Relaxed crystal structures

LaCu31O48 (R3), relaxed in r2SCAN+U:
{"group": "R3", "cell": {"a": 9.962, "c": 26.855}, "sites": [["La", "3a", 0, 0, 0.0524], ["Cu", "3a", 0, 0, 0.171], ["Cu", "3a", 0, 0, 0.3246], ["Cu", "3a", 0, 0, 0.4241], ["Cu", "3a", 0, 0, 0.5753], ["Cu", "3a", 0, 0, 0.6728], ["Cu", "3a", 0, 0, 0.8274], ["Cu", "3a", 0, 0, 0.9248], ["Cu", "9b", 0.4969, 0.0004, 0.0764], ["Cu", "9b", 0.4995, -0.0013, 0.1751], ["Cu", "9b", 0.4991, -0.0112, 0.326], ["Cu", "9b", 0.4974, -0.0108, 0.4264], ["Cu", "9b", 0.501, 0.0003, 0.5757], ["Cu", "9b", 0.5077, 0.0137, 0.6729], ["Cu", "9b", 0.4975, -0.001, 0.826], ["Cu", "9b", 0.4987, 0.0001, 0.923], ["O", "9b", 0.1598, 0.0046, 0.1262], ["O", "9b", 0.6478, -0.0009, 0.1264], ["O", "9b", 0.1525, 0.4994, 0.1251], ["O", "9b", 0.6502, 0.4982, 0.1267], ["O", "9b", 0.1521, 0.0007, 0.624], ["O", "9b", 0.6561, 0.0047, 0.6234], ["O", "9b", 0.1574, 0.5047, 0.6294], ["O", "9b", 0.6531, 0.4996, 0.6235], ["O", "9b", 0.8485, -0.007, 0.3743], ["O", "9b", 0.3531, 0.0023, 0.3756], ["O", "9b", 0.8927, 0.5484, 0.3757], ["O", "9b", 0.3407, 0.5069, 0.3761], ["O", "9b", 0.8483, 0.0005, 0.8762], ["O", "9b", 0.3465, 0.0009, 0.8759], ["O", "9b", 0.8477, 0.4987, 0.8747], ["O", "9b", 0.3481, 0.5008, 0.8739]]}

TlCu31O48 (R3), relaxed in r2SCAN+U:
{"group": "R3", "cell": {"a": 9.918, "c": 26.933}, "sites": [["Tl", "3a", 0, 0, 0.0647], ["Cu", "3a", 0, 0, 0.1734], ["Cu", "3a", 0, 0, 0.3254], ["Cu", "3a", 0, 0, 0.424], ["Cu", "3a", 0, 0, 0.5757], ["Cu", "3a", 0, 0, 0.6734], ["Cu", "3a", 0, 0, 0.8271], ["Cu", "3a", 0, 0, 0.9247], ["Cu", "9b", 0.4985, -0.0003, 0.0762], ["Cu", "9b", 0.5001, -0.0008, 0.1745], ["Cu", "9b", 0.4983, -0.0065, 0.3255], ["Cu", "9b", 0.4969, -0.0088, 0.4254], ["Cu", "9b", 0.5001, 0.0001, 0.5758], ["Cu", "9b", 0.5034, 0.0078, 0.6729], ["Cu", "9b", 0.4985, 0.0002, 0.8263], ["Cu", "9b", 0.4998, 0.0004, 0.9235], ["O", "9b", 0.162, 0.0063, 0.1277], ["O", "9b", 0.6499, -0.0009, 0.1256], ["O", "9b", 0.1525, 0.5, 0.1251], ["O", "9b", 0.6501, 0.4976, 0.1259], ["O", "9b", 0.1523, 0.001, 0.6246], ["O", "9b", 0.6543, 0.0025, 0.6239], ["O", "9b", 0.1531, 0.5005, 0.6265], ["O", "9b", 0.6533, 0.4997, 0.6242], ["O", "9b", 0.8483, -0.003, 0.3746], ["O", "9b", 0.3498, 0.0005, 0.3752], ["O", "9b", 0.8752, 0.5284, 0.3744], ["O", "9b", 0.3437, 0.5037, 0.3755], ["O", "9b", 0.8479, 0.0002, 0.8757], ["O", "9b", 0.3476, 0.0019, 0.8758], ["O", "9b", 0.8471, 0.4993, 0.8749], ["O", "9b", 0.3484, 0.5001, 0.8747]]}

NaCu31O48 (R3), relaxed in r2SCAN+U:
{"group": "R3", "cell": {"a": 9.875, "c": 26.937}, "sites": [["Na", "3a", 0, 0, 0.0677], ["Cu", "3a", 0, 0, 0.1709], ["Cu", "3a", 0, 0, 0.3255], ["Cu", "3a", 0, 0, 0.4238], ["Cu", "3a", 0, 0, 0.5753], ["Cu", "3a", 0, 0, 0.6731], ["Cu", "3a", 0, 0, 0.8266], ["Cu", "3a", 0, 0, 0.9247], ["Cu", "9b", 0.4995, 0.0008, 0.0761], ["Cu", "9b", 0.5012, 0.0003, 0.1742], ["Cu", "9b", 0.4999, -0.0033, 0.326], ["Cu", "9b", 0.5003, 0.0005, 0.4252], ["Cu", "9b", 0.4993, 0.0006, 0.5758], ["Cu", "9b", 0.5031, 0.0042, 0.6737], ["Cu", "9b", 0.4982, 0.0006, 0.8266], ["Cu", "9b", 0.5002, -0.0001, 0.9237], ["O", "9b", 0.1592, 0.0012, 0.1279], ["O", "9b", 0.6517, -0.0007, 0.1253], ["O", "9b", 0.1522, 0.5003, 0.1251], ["O", "9b", 0.6517, 0.4994, 0.1255], ["O", "9b", 0.1513, -0.0009, 0.6252], ["O", "9b", 0.653, 0.0017, 0.6239], ["O", "9b", 0.1529, 0.4996, 0.6262], ["O", "9b", 0.6533, 0.5002, 0.6245], ["O", "9b", 0.8476, -0.0026, 0.3747], ["O", "9b", 0.3492, 0.0022, 0.3756], ["O", "9b", 0.8727, 0.5221, 0.3733], ["O", "9b", 0.346, 0.5043, 0.3746], ["O", "9b", 0.8475, -0.0007, 0.8754], ["O", "9b", 0.3484, 0.0036, 0.8762], ["O", "9b", 0.8478, 0.5002, 0.8749], ["O", "9b", 0.3479, 0.501, 0.8742]]}

GdCu31O48 (R3), relaxed in r2SCAN+U:
{"group": "R3", "cell": {"a": 9.935, "c": 26.881}, "sites": [["Gd", "3a", 0, 0, 0.0603], ["Cu", "3a", 0, 0, 0.1723], ["Cu", "3a", 0, 0, 0.325], ["Cu", "3a", 0, 0, 0.424], ["Cu", "3a", 0, 0, 0.5755], ["Cu", "3a", 0, 0, 0.6731], ["Cu", "3a", 0, 0, 0.8272], ["Cu", "3a", 0, 0, 0.9248], ["Cu", "9b", 0.4976, 0.0001, 0.0763], ["Cu", "9b", 0.4998, -0.001, 0.1748], ["Cu", "9b", 0.499, -0.0085, 0.3258], ["Cu", "9b", 0.4974, -0.0094, 0.4257], ["Cu", "9b", 0.5005, 0, 0.5758], ["Cu", "9b", 0.5057, 0.0103, 0.673], ["Cu", "9b", 0.4979, -0.0007, 0.826], ["Cu", "9b", 0.4991, 0.0002, 0.9232], ["O", "9b", 0.1591, 0.0046, 0.1264], ["O", "9b", 0.6489, -0.0008, 0.1259], ["O", "9b", 0.1525, 0.4996, 0.1251], ["O", "9b", 0.6505, 0.4982, 0.1263], ["O", "9b", 0.1521, 0.0006, 0.6242], ["O", "9b", 0.6554, 0.0037, 0.6237], ["O", "9b", 0.1557, 0.5032, 0.6281], ["O", "9b", 0.653, 0.4997, 0.6239], ["O", "9b", 0.8483, -0.005, 0.3745], ["O", "9b", 0.3516, 0.0017, 0.3755], ["O", "9b", 0.8822, 0.5363, 0.3748], ["O", "9b", 0.3421, 0.5052, 0.3757], ["O", "9b", 0.8482, 0.0005, 0.8759], ["O", "9b", 0.3469, 0.0012, 0.8758], ["O", "9b", 0.8476, 0.4989, 0.8747], ["O", "9b", 0.3481, 0.5004, 0.8743]]}

BiCu31O48 (R3), relaxed in r2SCAN+U:
{"group": "R3", "cell": {"a": 9.927, "c": 27.013}, "sites": [["Bi", "3a", 0, 0, 0.0734], ["Cu", "3a", 0, 0, 0.1781], ["Cu", "3a", 0, 0, 0.3258], ["Cu", "3a", 0, 0, 0.4241], ["Cu", "3a", 0, 0, 0.5753], ["Cu", "3a", 0, 0, 0.6729], ["Cu", "3a", 0, 0, 0.8269], ["Cu", "3a", 0, 0, 0.9243], ["Cu", "9b", 0.4993, -0.001, 0.0759], ["Cu", "9b", 0.5, 0.0001, 0.1741], ["Cu", "9b", 0.4967, -0.0056, 0.3238], ["Cu", "9b", 0.4946, -0.0126, 0.4242], ["Cu", "9b", 0.4978, -0.0006, 0.5761], ["Cu", "9b", 0.4997, 0.0069, 0.6731], ["Cu", "9b", 0.5014, 0.0019, 0.8265], ["Cu", "9b", 0.5024, -0.0001, 0.9236], ["O", "9b", 0.1622, 0.009, 0.1279], ["O", "9b", 0.6505, 0.0001, 0.1252], ["O", "9b", 0.1529, 0.5004, 0.1253], ["O", "9b", 0.6495, 0.4959, 0.125], ["O", "9b", 0.1533, 0.008, 0.6237], ["O", "9b", 0.65, 0.0022, 0.6243], ["O", "9b", 0.1525, 0.4983, 0.6257], ["O", "9b", 0.6552, 0.5012, 0.6246], ["O", "9b", 0.8489, -0.0007, 0.3748], ["O", "9b", 0.3471, -0.0018, 0.3758], ["O", "9b", 0.8592, 0.5172, 0.3759], ["O", "9b", 0.3457, 0.5005, 0.3738], ["O", "9b", 0.8477, -0.0006, 0.8754], ["O", "9b", 0.3495, 0.0023, 0.8754], ["O", "9b", 0.8475, 0.5014, 0.8747], ["O", "9b", 0.3473, 0.4985, 0.8756]]}

DyCu31O48 (R3), relaxed in r2SCAN+U:
{"group": "R3", "cell": {"a": 9.924, "c": 26.91}, "sites": [["Dy", "3a", 0, 0, 0.0636], ["Cu", "3a", 0, 0, 0.173], ["Cu", "3a", 0, 0, 0.3252], ["Cu", "3a", 0, 0, 0.424], ["Cu", "3a", 0, 0, 0.5756], ["Cu", "3a", 0, 0, 0.6732], ["Cu", "3a", 0, 0, 0.8271], ["Cu", "3a", 0, 0, 0.9247], ["Cu", "9b", 0.4979, 0, 0.0763], ["Cu", "9b", 0.4999, -0.0009, 0.1747], ["Cu", "9b", 0.4989, -0.0076, 0.3258], ["Cu", "9b", 0.4976, -0.0087, 0.4255], ["Cu", "9b", 0.5003, -0.0001, 0.5759], ["Cu", "9b", 0.5051, 0.009, 0.673], ["Cu", "9b", 0.498, -0.0005, 0.8263], ["Cu", "9b", 0.4991, 0.0003, 0.9234], ["O", "9b", 0.1594, 0.0049, 0.1268], ["O", "9b", 0.6494, -0.001, 0.1257], ["O", "9b", 0.1525, 0.4997, 0.1251], ["O", "9b", 0.6506, 0.4982, 0.1261], ["O", "9b", 0.1521, 0.0005, 0.6244], ["O", "9b", 0.6552, 0.0033, 0.6238], ["O", "9b", 0.1547, 0.5023, 0.6275], ["O", "9b", 0.6529, 0.4997, 0.6241], ["O", "9b", 0.8482, -0.0042, 0.3746], ["O", "9b", 0.3511, 0.0017, 0.3755], ["O", "9b", 0.878, 0.5314, 0.3744], ["O", "9b", 0.3427, 0.5045, 0.3757], ["O", "9b", 0.8481, 0.0004, 0.8758], ["O", "9b", 0.3471, 0.0016, 0.8759], ["O", "9b", 0.8476, 0.499, 0.8748], ["O", "9b", 0.3482, 0.5003, 0.8746]]}

DyCu31O48 (R3), relaxed in HSE06:
{"group": "R3", "cell": {"a": 9.892, "c": 26.828}, "sites": [["Dy", "3a", 0, 0, 0.0649], ["Cu", "3a", 0, 0, 0.1734], ["Cu", "3a", 0, 0, 0.3253], ["Cu", "3a", 0, 0, 0.4239], ["Cu", "3a", 0, 0, 0.5758], ["Cu", "3a", 0, 0, 0.6735], ["Cu", "3a", 0, 0, 0.827], ["Cu", "3a", 0, 0, 0.9246], ["Cu", "9b", 0.4982, -0.0001, 0.0763], ["Cu", "9b", 0.5002, -0.001, 0.1746], ["Cu", "9b", 0.4987, -0.0073, 0.3258], ["Cu", "9b", 0.4974, -0.0085, 0.4254], ["Cu", "9b", 0.5003, 0.0001, 0.5758], ["Cu", "9b", 0.5049, 0.0083, 0.673], ["Cu", "9b", 0.4978, -0.0002, 0.8264], ["Cu", "9b", 0.4996, 0.0004, 0.9235], ["O", "9b", 0.16, 0.0051, 0.1274], ["O", "9b", 0.6493, -0.0008, 0.1256], ["O", "9b", 0.1517, 0.5001, 0.1251], ["O", "9b", 0.6498, 0.4981, 0.1259], ["O", "9b", 0.1517, 0.001, 0.6245], ["O", "9b", 0.6539, 0.003, 0.624], ["O", "9b", 0.1535, 0.5017, 0.627], ["O", "9b", 0.6523, 0.4997, 0.6242], ["O", "9b", 0.8487, -0.0037, 0.3745], ["O", "9b", 0.3513, 0.0016, 0.3755], ["O", "9b", 0.877, 0.5294, 0.3741], ["O", "9b", 0.3442, 0.5043, 0.3756], ["O", "9b", 0.8487, 0.0002, 0.8757], ["O", "9b", 0.348, 0.0018, 0.8758], ["O", "9b", 0.8479, 0.4991, 0.8749], ["O", "9b", 0.349, 0.5, 0.8749]]}

Cu2O3 (R-3c), relaxed in HSE06:
{"group": "R-3c", "cell": {"a": 4.91, "c": 13.397}, "sites": [["Cu", "12c", 0, 0, 0.1522], ["O", "18e", 0.3037, 0, 0.25]]}

Cu31AuO48 (R3), relaxed in r2SCAN+U:
{"group": "R3", "cell": {"a": 9.893, "c": 26.983}, "sites": [["Au", "3a", 0, 0, 0.079], ["Cu", "3a", 0, 0, 0.1789], ["Cu", "3a", 0, 0, 0.326], ["Cu", "3a", 0, 0, 0.424], ["Cu", "3a", 0, 0, 0.5759], ["Cu", "3a", 0, 0, 0.6735], ["Cu", "3a", 0, 0, 0.8267], ["Cu", "3a", 0, 0, 0.9244], ["Cu", "9b", 0.4995, -0.0011, 0.076], ["Cu", "9b", 0.4998, 0.0005, 0.1741], ["Cu", "9b", 0.4981, -0.0023, 0.3249], ["Cu", "9b", 0.4966, -0.0086, 0.4237], ["Cu", "9b", 0.4981, -0.0008, 0.5764], ["Cu", "9b", 0.4982, 0.0028, 0.6738], ["Cu", "9b", 0.5026, 0.0028, 0.8265], ["Cu", "9b", 0.5024, 0.0001, 0.9241], ["O", "9b", 0.1603, 0.0067, 0.1273], ["O", "9b", 0.6514, 0, 0.125], ["O", "9b", 0.1528, 0.5006, 0.1253], ["O", "9b", 0.6507, 0.4973, 0.1249], ["O", "9b", 0.1533, 0.0059, 0.6243], ["O", "9b", 0.6501, -0.0001, 0.6253], ["O", "9b", 0.1521, 0.4987, 0.6252], ["O", "9b", 0.6548, 0.5008, 0.6246], ["O", "9b", 0.8486, 0.0008, 0.375], ["O", "9b", 0.3475, -0.0016, 0.3755], ["O", "9b", 0.8481, 0.5036, 0.3756], ["O", "9b", 0.3467, 0.499, 0.3742], ["O", "9b", 0.8476, -0.0004, 0.8753], ["O", "9b", 0.3492, 0.001, 0.8751], ["O", "9b", 0.8469, 0.5017, 0.8752], ["O", "9b", 0.3471, 0.4978, 0.8758]]}

YCu31O48 (R3), relaxed in r2SCAN+U:
{"group": "R3", "cell": {"a": 9.923, "c": 26.919}, "sites": [["Y", "3a", 0, 0, 0.0642], ["Cu", "3a", 0, 0, 0.1732], ["Cu", "3a", 0, 0, 0.3253], ["Cu", "3a", 0, 0, 0.4241], ["Cu", "3a", 0, 0, 0.5756], ["Cu", "3a", 0, 0, 0.6732], ["Cu", "3a", 0, 0, 0.8271], ["Cu", "3a", 0, 0, 0.9246], ["Cu", "9b", 0.4979, -0.0001, 0.0763], ["Cu", "9b", 0.5, -0.0009, 0.1747], ["Cu", "9b", 0.4989, -0.0076, 0.3258], ["Cu", "9b", 0.4975, -0.0088, 0.4255], ["Cu", "9b", 0.5003, -0.0001, 0.5759], ["Cu", "9b", 0.505, 0.0089, 0.673], ["Cu", "9b", 0.498, -0.0004, 0.8263], ["Cu", "9b", 0.4992, 0.0003, 0.9235], ["O", "9b", 0.1599, 0.0052, 0.1271], ["O", "9b", 0.6495, -0.001, 0.1257], ["O", "9b", 0.1525, 0.4997, 0.1251], ["O", "9b", 0.6505, 0.4981, 0.1261], ["O", "9b", 0.1521, 0.0005, 0.6245], ["O", "9b", 0.6551, 0.0033, 0.6238], ["O", "9b", 0.1545, 0.5021, 0.6273], ["O", "9b", 0.653, 0.4997, 0.6242], ["O", "9b", 0.8482, -0.0041, 0.3746], ["O", "9b", 0.3509, 0.0016, 0.3755], ["O", "9b", 0.8774, 0.5307, 0.3744], ["O", "9b", 0.3427, 0.5044, 0.3757], ["O", "9b", 0.848, 0.0003, 0.8758], ["O", "9b", 0.3471, 0.0017, 0.876], ["O", "9b", 0.8476, 0.499, 0.8748], ["O", "9b", 0.3483, 0.5003, 0.8747]]}
